Relaxed surfaces of Si20NbHf10TaAs4 (P-1)

Miller indices refer to the conventional cell with roughly a = 22.8 Å, b = 7.2 Å, c = 7.2 Å, alpha = 90.0°, beta = 90.0°, gamma = 90.0°. A slab's termination, or an adsorbate's site, needn't be the most stable one. Unless it was free, the lattice is the bulk crystal's, which may come from another functional.

A (100) slab (8 As, 20 Hf, 2 Nb, 40 Si and 2 Ta atoms), relaxed in r2SCAN:
72
Lattice="7.2382 0 0 0.0038 7.2349 0 0 0 35.6845" pbc="T T F"
As 2.717 2.715 7.579
As 6.333 2.715 7.579
As 2.716 6.332 7.584
As 6.338 6.332 7.584
Hf 0.905 0.907 8.482
Hf 4.524 0.907 8.481
Hf 0.907 4.522 8.481
Hf 4.526 4.522 8.481
Si 2.714 0.906 10.617
Si 6.334 0.906 10.618
Si 0.906 2.715 10.608
Si 4.525 2.715 10.614
Si 2.716 4.523 10.618
Si 6.336 4.523 10.617
Si 0.908 6.332 10.614
Si 4.527 6.332 10.606
Hf 2.713 2.713 12.75
Hf 6.337 2.716 12.75
Hf 2.72 6.333 12.746
Hf 6.334 6.33 12.746
Si 0.906 0.897 13.468
Si 4.523 0.909 13.466
Si 0.906 4.532 13.469
Si 4.527 4.52 13.467
Si 2.714 0.904 15.05
Si 6.334 0.905 15.044
Si 2.716 4.522 15.046
Si 6.336 4.522 15.052
Hf 0.906 2.713 15.781
Nb 4.526 2.712 15.829
Ta 0.907 6.332 15.824
Hf 4.527 6.331 15.781
Si 0.897 0.899 17.847
Si 2.723 2.718 17.835
Si 6.328 2.707 17.838
Si 0.914 4.528 17.847
Si 4.519 4.517 17.849
Si 2.709 6.326 17.834
Si 6.345 6.336 17.837
Si 4.533 0.909 17.851
Hf 2.714 0.903 19.903
Ta 6.335 0.903 19.861
Nb 2.716 4.523 19.856
Hf 6.336 4.522 19.904
Si 0.905 2.712 20.633
Si 4.526 2.712 20.639
Si 0.907 6.33 20.64
Si 4.528 6.331 20.635
Si 2.714 2.715 22.217
Si 6.336 2.703 22.215
Si 2.719 6.326 22.219
Si 6.336 6.338 22.216
Hf 0.908 0.904 22.938
Hf 4.522 0.902 22.938
Hf 0.905 4.519 22.935
Hf 4.529 4.521 22.935
Si 2.715 0.903 25.079
Si 6.334 0.903 25.071
Si 0.906 2.712 25.068
Si 4.526 2.712 25.066
Si 2.717 4.52 25.07
Si 6.336 4.52 25.077
Si 0.908 6.329 25.066
Si 4.527 6.329 25.068
Hf 2.716 2.713 27.203
Hf 6.335 2.713 27.203
Hf 2.718 6.328 27.203
Hf 6.336 6.328 27.203
As 0.904 0.903 28.101
As 4.526 0.903 28.101
As 0.908 4.52 28.106
As 4.525 4.52 28.106

A (100) slab with H added as an adsorbate (8 As, 1 H, 20 Hf, 2 Nb, 40 Si and 2 Ta atoms), relaxed in r2SCAN with the first 56 atoms held:
73
Lattice="0.0038 7.2349 0 -7.2382 0 0 0 0 35.6845" pbc="T T F"
As -4.522 2.715 6.329
As -0.905 2.715 6.329
As -4.522 6.332 6.334
As -0.9 6.332 6.334
Hf -6.333 0.907 7.232
Hf -2.714 0.907 7.231
Hf -6.332 4.522 7.231
Hf -2.712 4.522 7.231
Si -4.524 0.906 9.367
Si -0.905 0.906 9.368
Si -6.332 2.715 9.358
Si -2.713 2.715 9.364
Si -4.522 4.523 9.368
Si -0.903 4.523 9.367
Si -6.33 6.332 9.364
Si -2.711 6.332 9.356
Hf -4.525 2.713 11.5
Hf -0.901 2.716 11.5
Hf -4.518 6.333 11.496
Hf -0.904 6.33 11.496
Si -6.332 0.897 12.218
Si -2.715 0.909 12.216
Si -6.333 4.532 12.219
Si -2.711 4.52 12.217
Si -4.525 0.904 13.8
Si -0.904 0.905 13.794
Si -4.522 4.522 13.796
Si -0.902 4.522 13.802
Hf -6.332 2.713 14.531
Hf -2.711 6.331 14.531
Nb -2.713 2.712 14.579
Ta -6.331 6.332 14.574
Si -6.341 0.899 16.597
Si -2.705 0.909 16.601
Si -4.516 2.718 16.585
Si -0.91 2.707 16.588
Si -6.324 4.528 16.597
Si -2.719 4.517 16.599
Si -4.529 6.326 16.584
Si -0.893 6.336 16.587
Ta -0.903 0.903 18.611
Nb -4.522 4.523 18.606
Hf -4.524 0.903 18.653
Hf -0.903 4.522 18.654
Si -6.333 2.712 19.383
Si -2.713 2.712 19.389
Si -6.331 6.33 19.39
Si -2.71 6.331 19.385
Si -4.524 2.715 20.967
Si -0.902 2.703 20.965
Si -4.52 6.326 20.969
Si -0.902 6.338 20.966
Hf -6.33 0.904 21.688
Hf -2.716 0.902 21.688
Hf -6.334 4.519 21.685
Hf -2.709 4.521 21.685
Si -4.536 0.903 23.832
Si -0.894 0.903 23.823
Si -6.332 2.702 23.819
Si -2.713 2.719 23.815
Si -4.514 4.521 23.82
Si -0.909 4.521 23.825
Si -6.33 6.339 23.818
Si -2.711 6.322 23.816
Hf -4.501 2.734 25.954
Hf -0.926 2.737 25.954
Hf -4.499 6.308 25.954
Hf -0.924 6.306 25.954
As -2.713 0.904 26.841
As -6.33 4.521 26.842
As -2.713 4.522 26.925
As -6.334 0.904 26.967
H -6.339 0.904 28.475

A (100) slab with OH added as an adsorbate (8 As, 1 H, 20 Hf, 2 Nb, 1 O, 40 Si and 2 Ta atoms), relaxed in r2SCAN with the first 56 atoms held:
74
Lattice="0.0038 7.2349 0 -7.2382 0 0 0 0 35.6845" pbc="T T F"
As -4.522 2.715 6.329
As -0.905 2.715 6.329
As -4.522 6.332 6.334
As -0.9 6.332 6.334
Hf -6.333 0.907 7.232
Hf -2.714 0.907 7.231
Hf -6.332 4.522 7.231
Hf -2.712 4.522 7.231
Si -4.524 0.906 9.367
Si -0.905 0.906 9.368
Si -6.332 2.715 9.358
Si -2.713 2.715 9.364
Si -4.522 4.523 9.368
Si -0.903 4.523 9.367
Si -6.33 6.332 9.364
Si -2.711 6.332 9.356
Hf -4.525 2.713 11.5
Hf -0.901 2.716 11.5
Hf -4.518 6.333 11.496
Hf -0.904 6.33 11.496
Si -6.332 0.897 12.218
Si -2.715 0.909 12.216
Si -6.333 4.532 12.219
Si -2.711 4.52 12.217
Si -4.525 0.904 13.8
Si -0.904 0.905 13.794
Si -4.522 4.522 13.796
Si -0.902 4.522 13.802
Hf -6.332 2.713 14.531
Hf -2.711 6.331 14.531
Nb -2.713 2.712 14.579
Ta -6.331 6.332 14.574
Si -6.341 0.899 16.597
Si -2.705 0.909 16.601
Si -4.516 2.718 16.585
Si -0.91 2.707 16.588
Si -6.324 4.528 16.597
Si -2.719 4.517 16.599
Si -4.529 6.326 16.584
Si -0.893 6.336 16.587
Ta -0.903 0.903 18.611
Nb -4.522 4.523 18.606
Hf -4.524 0.903 18.653
Hf -0.903 4.522 18.654
Si -6.333 2.712 19.383
Si -2.713 2.712 19.389
Si -6.331 6.33 19.39
Si -2.71 6.331 19.385
Si -4.524 2.715 20.967
Si -0.902 2.703 20.965
Si -4.52 6.326 20.969
Si -0.902 6.338 20.966
Hf -6.33 0.904 21.688
Hf -2.716 0.902 21.688
Hf -6.334 4.519 21.685
Hf -2.709 4.521 21.685
Si -4.511 0.903 23.836
Si -0.915 0.903 23.823
Si -6.331 2.716 23.817
Si -2.714 2.701 23.82
Si -4.526 4.521 23.823
Si -0.897 4.521 23.824
Si -6.329 6.324 23.816
Si -2.712 6.339 23.821
Hf -0.875 2.739 25.948
Hf -0.872 6.3 25.948
Hf -4.552 2.735 25.957
Hf -4.549 6.307 25.957
As -2.712 4.52 26.846
As -6.34 0.903 26.882
As -2.708 0.903 26.873
As -6.33 4.52 26.965
O -2.796 0.904 28.691
H -1.901 0.95 29.05

A (100) slab with OH added as an adsorbate (8 As, 1 H, 20 Hf, 2 Nb, 1 O, 40 Si and 2 Ta atoms), relaxed in r2SCAN with the first 56 atoms held:
74
Lattice="0.0038 7.2349 0 -7.2382 0 0 0 0 35.6845" pbc="T T F"
As -4.522 2.715 6.329
As -0.905 2.715 6.329
As -4.522 6.332 6.334
As -0.9 6.332 6.334
Hf -6.333 0.907 7.232
Hf -2.714 0.907 7.231
Hf -6.332 4.522 7.231
Hf -2.712 4.522 7.231
Si -4.524 0.906 9.367
Si -0.905 0.906 9.368
Si -6.332 2.715 9.358
Si -2.713 2.715 9.364
Si -4.522 4.523 9.368
Si -0.903 4.523 9.367
Si -6.33 6.332 9.364
Si -2.711 6.332 9.356
Hf -4.525 2.713 11.5
Hf -0.901 2.716 11.5
Hf -4.518 6.333 11.496
Hf -0.904 6.33 11.496
Si -6.332 0.897 12.218
Si -2.715 0.909 12.216
Si -6.333 4.532 12.219
Si -2.711 4.52 12.217
Si -4.525 0.904 13.8
Si -0.904 0.905 13.794
Si -4.522 4.522 13.796
Si -0.902 4.522 13.802
Hf -6.332 2.713 14.531
Hf -2.711 6.331 14.531
Nb -2.713 2.712 14.579
Ta -6.331 6.332 14.574
Si -6.341 0.899 16.597
Si -2.705 0.909 16.601
Si -4.516 2.718 16.585
Si -0.91 2.707 16.588
Si -6.324 4.528 16.597
Si -2.719 4.517 16.599
Si -4.529 6.326 16.584
Si -0.893 6.336 16.587
Ta -0.903 0.903 18.611
Nb -4.522 4.523 18.606
Hf -4.524 0.903 18.653
Hf -0.903 4.522 18.654
Si -6.333 2.712 19.383
Si -2.713 2.712 19.389
Si -6.331 6.33 19.39
Si -2.71 6.331 19.385
Si -4.524 2.715 20.967
Si -0.902 2.703 20.965
Si -4.52 6.326 20.969
Si -0.902 6.338 20.966
Hf -6.33 0.904 21.688
Hf -2.716 0.902 21.688
Hf -6.334 4.519 21.685
Hf -2.709 4.521 21.685
Si -4.515 0.897 23.845
Si -0.907 0.911 23.812
Si -6.339 2.715 23.816
Si -2.708 2.71 23.807
Si -4.528 4.517 23.817
Si -0.901 4.514 23.826
Si -6.334 6.326 23.81
Si -2.718 6.337 23.83
Hf -4.567 2.723 25.931
Hf -0.882 6.293 25.927
Hf -0.896 2.716 25.992
Hf -4.596 6.267 25.978
As -2.697 0.922 26.768
As -2.745 4.519 26.805
As -6.342 0.869 26.896
As -6.337 4.517 26.972
O -1.839 1.909 28.158
H -1.172 1.341 28.576

A (100) slab with OH added as an adsorbate (8 As, 1 H, 20 Hf, 2 Nb, 1 O, 40 Si and 2 Ta atoms), relaxed in r2SCAN with the first 56 atoms held:
74
Lattice="0.0038 7.2349 0 -7.2382 0 0 0 0 35.6845" pbc="T T F"
As -4.522 2.715 6.329
As -0.905 2.715 6.329
As -4.522 6.332 6.334
As -0.9 6.332 6.334
Hf -6.333 0.907 7.232
Hf -2.714 0.907 7.231
Hf -6.332 4.522 7.231
Hf -2.712 4.522 7.231
Si -4.524 0.906 9.367
Si -0.905 0.906 9.368
Si -6.332 2.715 9.358
Si -2.713 2.715 9.364
Si -4.522 4.523 9.368
Si -0.903 4.523 9.367
Si -6.33 6.332 9.364
Si -2.711 6.332 9.356
Hf -4.525 2.713 11.5
Hf -0.901 2.716 11.5
Hf -4.518 6.333 11.496
Hf -0.904 6.33 11.496
Si -6.332 0.897 12.218
Si -2.715 0.909 12.216
Si -6.333 4.532 12.219
Si -2.711 4.52 12.217
Si -4.525 0.904 13.8
Si -0.904 0.905 13.794
Si -4.522 4.522 13.796
Si -0.902 4.522 13.802
Hf -6.332 2.713 14.531
Hf -2.711 6.331 14.531
Nb -2.713 2.712 14.579
Ta -6.331 6.332 14.574
Si -6.341 0.899 16.597
Si -2.705 0.909 16.601
Si -4.516 2.718 16.585
Si -0.91 2.707 16.588
Si -6.324 4.528 16.597
Si -2.719 4.517 16.599
Si -4.529 6.326 16.584
Si -0.893 6.336 16.587
Ta -0.903 0.903 18.611
Nb -4.522 4.523 18.606
Hf -4.524 0.903 18.653
Hf -0.903 4.522 18.654
Si -6.333 2.712 19.383
Si -2.713 2.712 19.389
Si -6.331 6.33 19.39
Si -2.71 6.331 19.385
Si -4.524 2.715 20.967
Si -0.902 2.703 20.965
Si -4.52 6.326 20.969
Si -0.902 6.338 20.966
Hf -6.33 0.904 21.688
Hf -2.716 0.902 21.688
Hf -6.334 4.519 21.685
Hf -2.709 4.521 21.685
Si -0.885 0.903 23.772
Si -6.326 2.711 23.817
Si -2.727 2.698 23.823
Si -4.53 4.52 23.823
Si -0.903 4.521 23.814
Si -6.325 6.33 23.816
Si -2.725 6.343 23.824
Si -4.515 0.903 23.89
Hf -0.871 2.71 25.916
Hf -0.87 6.332 25.917
Hf -4.582 2.753 26.011
Hf -4.582 6.288 26.011
O -1.952 0.904 26.588
As -2.706 4.52 26.814
As -6.364 4.52 26.905
As -6.529 0.903 27.208
H -2.087 0.905 27.546
As -4.398 0.902 28.05
